Relaxed surfaces of ZnMg2O3 (P4/mmm)

Miller indices refer to the conventional cell with roughly a = 4.2 Å, c = 12.7 Å. A slab's termination, or an adsorbate's site, needn't be the most stable one. Unless it was free, the lattice is the bulk crystal's, which may come from another functional.

A (001) slab (8 Mg, 12 O and 4 Zn atoms), relaxed in r2SCAN with the first 8 atoms held:
24
Lattice="4.2283 0 0 0 4.2283 0 0 0 24.8956" pbc="T T F"
O 0 0 11.394
Mg 2.114 0 11.394
Mg 0 2.114 11.394
O 2.114 2.114 11.394
Zn 0 0 13.508
O 2.114 0 13.504
O 0 2.114 13.504
Mg 2.114 2.114 13.498
O 0 0 7.114
Mg 2.114 0 7.214
Mg 0 2.114 7.214
O 2.114 2.114 7.187
Zn 0 0 9.261
O 2.114 0 9.292
O 0 2.114 9.292
Mg 2.114 2.114 9.292
O 0 0 15.629
Mg 2.114 0 15.623
Mg 0 2.114 15.623
O 2.114 2.114 15.588
Zn 0 0 17.741
O 2.114 0 17.747
O 0 2.114 17.747
Zn 2.114 2.114 17.716

A (112) slab (32 Mg, 48 O and 16 Zn atoms), relaxed in r2SCAN:
96
Lattice="5.9797 0 0 0 14.022 0 0 0 25.1374" pbc="T T F"
O 0.279 9.361 5.966
Zn 5.882 11.041 6.613
Mg 5.24 8.084 6.963
Mg 1.82 9.282 7.063
O 4.675 12.296 7.132
O 3.673 9.139 7.431
O 1.248 1.062 7.45
Mg 1.441 5.359 7.542
Zn 2.662 2.217 7.726
O 1.665 11.277 7.708
Mg 5.81 2.292 7.761
O 1.288 7.272 7.766
O 4.569 6.554 7.976
O 2.725 4.055 8.136
O 0.093 4.107 8.25
Zn 3.624 10.94 8.225
Mg 1.388 13.181 8.217
Mg 4.427 13.633 8.415
O 4.247 1.543 8.494
Zn 3.163 7.674 8.751
Mg 4.333 4.818 8.885
Mg 0.05 6.802 9.406
O 2.849 13.446 9.599
O 5.968 13.487 9.649
Mg 1.391 3.863 9.896
O 4.343 10.97 10.034
O 5.895 8.338 10.44
Mg 3.041 1.208 10.508
O 2.895 8.341 10.452
Zn 5.947 1.151 10.587
O 1.396 5.712 10.571
O 4.503 5.747 10.624
Mg 4.418 12.699 10.966
Mg 1.45 12.854 11.013
O 0.046 2.978 11.117
O 2.851 3.092 11.125
Zn 5.77 10.106 11.12
Zn 2.996 10.128 11.235
Mg 1.433 7.731 11.59
Mg 4.394 7.671 11.595
O 4.429 0.631 11.817
Mg 2.975 5.122 11.8
O 1.504 0.648 11.862
Zn 5.911 5.136 11.878
O 2.906 12.11 12.188
O 5.931 12.175 12.212
O 1.394 9.659 12.429
Mg 4.461 2.586 12.498
Mg 1.471 2.511 12.639
O 4.384 9.46 12.709
O 2.941 6.944 12.926
O 5.896 7.008 12.949
O 4.494 4.449 13.275
O 1.439 4.466 13.321
Zn 2.922 13.983 13.26
Mg 5.965 13.997 13.337
Mg 1.405 11.448 13.542
Mg 4.423 11.388 13.547
Zn 0.006 8.991 13.902
O 5.841 2.005 14.013
O 3.036 2.119 14.021
Zn 2.78 9.013 14.017
Mg 4.44 6.265 14.124
Mg 1.429 6.42 14.171
O 1.513 13.372 14.513
Mg 0.051 3.888 14.629
Zn 2.957 3.946 14.55
O 4.386 13.407 14.567
O 2.905 10.781 14.697
O 5.885 10.777 14.685
O 1.353 8.149 15.103
Mg 4.381 1.233 15.242
O 2.979 5.632 15.489
O 5.839 5.673 15.538
Mg 3.04 12.317 15.732
Mg 1.343 0.279 16.252
Zn 0.173 11.444 16.387
O 1.258 3.554 16.644
Mg 1.437 5.486 16.722
O 3.083 0.99 16.888
Mg 4.378 5.937 16.92
Zn 0.634 8.178 16.912
O 5.715 1.042 17.001
O 1.579 12.565 17.161
Mg 2.82 2.805 17.376
Zn 5.652 2.879 17.411
O 4.655 7.841 17.43
O 4.278 11.847 17.372
Mg 4.431 13.76 17.596
O 4.238 4.035 17.687
O 0.683 9.98 17.706
O 1.685 6.823 18.006
Mg 4.81 9.836 18.075
Mg 2.25 11.035 18.174
Zn 2.892 8.078 18.524
O 3.269 9.758 19.171

A (001) slab (8 Mg, 12 O and 4 Zn atoms), relaxed in r2SCAN with the first 8 atoms held:
24
Lattice="4.2283 0 0 0 4.2283 0 0 0 24.9202" pbc="T T F"
Zn 0 0 11.388
O 2.114 0 11.384
O 0 2.114 11.384
Mg 2.114 2.114 11.377
O 0 0 13.508
Mg 2.114 0 13.502
Mg 0 2.114 13.502
O 2.114 2.114 13.47
O 2.114 0 7.149
O 0 2.114 7.149
Zn 0 0 7.169
Mg 2.114 2.114 7.182
O 0 0 9.274
Mg 2.114 0 9.271
Mg 0 2.114 9.271
O 2.114 2.114 9.275
Zn 0 0 15.632
O 2.114 0 15.606
O 0 2.114 15.606
Zn 2.114 2.114 15.617
Mg 2.114 0 17.682
Mg 0 2.114 17.682
O 0 0 17.766
O 2.114 2.114 17.761

A (100) slab (24 Mg, 36 O and 12 Zn atoms), relaxed in r2SCAN with the first 24 atoms held:
72
Lattice="4.2283 0 0 0 12.683 0 0 0 24.8908" pbc="T T F"
Zn 0 0 11.388
O 2.114 0 11.388
O 0 2.107 11.388
Mg 2.114 2.113 11.388
Zn 0 4.228 11.388
O 2.114 4.231 11.388
O 0 6.342 11.388
Mg 2.114 6.342 11.388
Zn 0 8.455 11.388
O 2.114 8.452 11.388
O 0 10.576 11.388
Mg 2.114 10.57 11.388
O 0 0 13.502
Zn 2.114 0 13.502
Mg 0 2.113 13.502
O 2.114 2.145 13.502
O 0 4.231 13.502
Mg 2.114 4.238 13.502
Mg 0 6.342 13.502
O 2.114 6.342 13.502
Mg 2.114 8.445 13.502
O 0 8.452 13.502
O 2.114 10.538 13.502
Mg 0 10.57 13.502
O 2.114 0 7.103
O 2.114 4.23 7.148
O 2.114 8.453 7.148
Zn 0 0 7.155
O 0 2.111 7.156
Mg 2.114 2.118 7.188
Zn 0 4.229 7.174
O 0 6.342 7.152
Mg 2.114 6.342 7.182
Zn 0 8.454 7.174
O 0 10.572 7.156
Mg 2.114 10.565 7.188
Zn 2.114 0 9.243
O 0 0 9.267
Mg 0 2.111 9.276
O 2.114 2.144 9.278
O 0 4.232 9.277
Mg 2.114 4.238 9.275
Mg 0 6.342 9.275
O 2.114 6.342 9.279
Mg 2.114 8.445 9.275
O 0 8.451 9.277
O 2.114 10.539 9.278
Mg 0 10.572 9.276
Zn 0 0 15.645
O 2.114 0 15.611
O 0 2.106 15.612
Mg 2.114 2.104 15.609
Zn 0 4.223 15.638
O 2.114 4.227 15.611
O 0 6.342 15.607
Mg 2.114 6.342 15.608
Zn 0 8.46 15.638
O 2.114 8.456 15.611
O 0 10.577 15.612
Mg 2.114 10.579 15.609
Zn 2.114 0 17.727
Mg 0 2.106 17.697
O 2.114 2.123 17.722
Mg 2.114 4.236 17.688
Mg 0 6.342 17.684
O 2.114 6.342 17.714
Mg 2.114 8.447 17.688
Mg 0 10.577 17.697
O 2.114 10.56 17.722
O 0 0 17.8
O 0 4.227 17.786
O 0 8.456 17.786

A (201) slab (40 Mg, 60 O and 20 Zn atoms), relaxed in r2SCAN with the first 44 atoms held:
120
Lattice="4.2283 0 0 0 25.7161 0 0 0 24.7469" pbc="T T F"
O 0 7.989 10.635
Mg 2.114 7.982 10.634
O 2.114 20.847 10.635
Zn 0 20.851 10.636
O 2.114 10.047 10.978
Mg 0 10.078 10.983
O 0 22.942 10.984
Mg 2.114 22.936 10.983
O 0 12.163 11.331
Zn 2.114 12.163 11.331
Zn 0 25.021 11.331
O 2.114 25.021 11.331
O 0 1.384 11.677
Mg 2.114 1.389 11.678
Mg 0 14.248 11.678
O 2.114 14.279 11.683
Zn 0 3.475 12.026
O 2.114 3.479 12.026
O 0 16.337 12.026
Mg 2.114 16.343 12.028
O 0 5.56 12.373
Mg 2.114 5.56 12.373
Mg 0 18.418 12.373
O 2.114 18.418 12.373
Zn 0 7.645 12.721
O 2.114 7.641 12.72
O 0 20.499 12.72
Mg 2.114 20.493 12.719
O 0 9.736 13.07
Mg 2.114 9.73 13.069
Mg 0 22.588 13.069
O 2.114 22.557 13.063
Zn 0 11.815 13.416
O 2.114 11.815 13.416
O 0 24.673 13.416
Zn 2.114 24.673 13.416
Mg 0 1.042 13.764
O 2.114 1.073 13.769
O 0 13.894 13.763
Mg 2.114 13.9 13.764
O 0 3.131 14.112
Mg 2.114 3.138 14.113
Zn 0 15.985 14.111
O 2.114 15.989 14.112
O 2.114 0.296 7.046
Zn 0 0.341 7.126
O 0 2.27 7.541
Mg 0 15.229 7.549
O 2.114 15.187 7.484
Mg 2.114 2.252 7.574
Zn 0 4.276 7.896
O 2.114 4.27 7.871
Mg 2.114 17.14 7.933
O 0 17.181 7.863
O 0 6.301 8.206
Mg 2.114 6.294 8.239
O 2.114 19.162 8.246
Mg 0 19.166 8.277
O 2.114 8.346 8.538
O 0 21.206 8.504
Zn 0 8.342 8.564
Mg 2.114 21.183 8.592
O 0 10.397 8.889
Mg 2.114 10.391 8.927
Mg 0 23.213 8.945
O 2.114 23.209 8.916
O 0 25.318 9.048
Zn 2.114 25.28 8.982
O 2.114 12.432 9.224
Zn 0 12.415 9.266
Mg 2.114 14.51 9.436
O 0 14.509 9.474
Mg 0 1.765 9.613
O 2.114 1.796 9.609
O 0 3.858 9.968
Mg 2.114 3.859 9.966
Zn 0 16.706 9.95
O 2.114 16.695 9.971
Mg 0 5.924 10.31
O 2.114 5.927 10.307
O 0 18.782 10.325
Mg 2.114 18.778 10.314
Mg 0 5.204 14.44
O 2.114 5.195 14.431
O 0 18.054 14.432
Mg 2.114 18.056 14.433
O 0 7.291 14.778
Mg 2.114 7.258 14.779
Zn 0 20.138 14.804
O 2.114 20.125 14.777
O 0 22.228 15.144
Mg 2.114 22.226 15.132
Mg 0 9.448 15.31
O 2.114 9.415 15.272
O 0 11.53 15.542
Zn 2.114 11.556 15.477
O 2.114 24.379 15.692
O 0 0.756 15.84
Mg 2.114 0.774 15.81
Mg 0 13.576 15.814
O 2.114 13.59 15.845
Zn 0 24.408 15.773
Zn 0 2.785 16.186
O 2.114 2.782 16.204
O 0 15.62 16.248
Mg 2.114 15.647 16.155
O 0 4.815 16.534
Mg 2.114 4.813 16.499
Mg 0 17.684 16.48
O 2.114 17.683 16.509
O 2.114 6.799 16.85
Mg 2.114 19.705 16.816
Zn 0 6.843 16.862
O 0 19.701 16.92
Mg 2.114 8.726 17.219
Mg 0 21.731 17.167
O 2.114 21.701 17.19
O 0 8.795 17.299
Zn 2.114 23.624 17.618
O 0 23.677 17.708
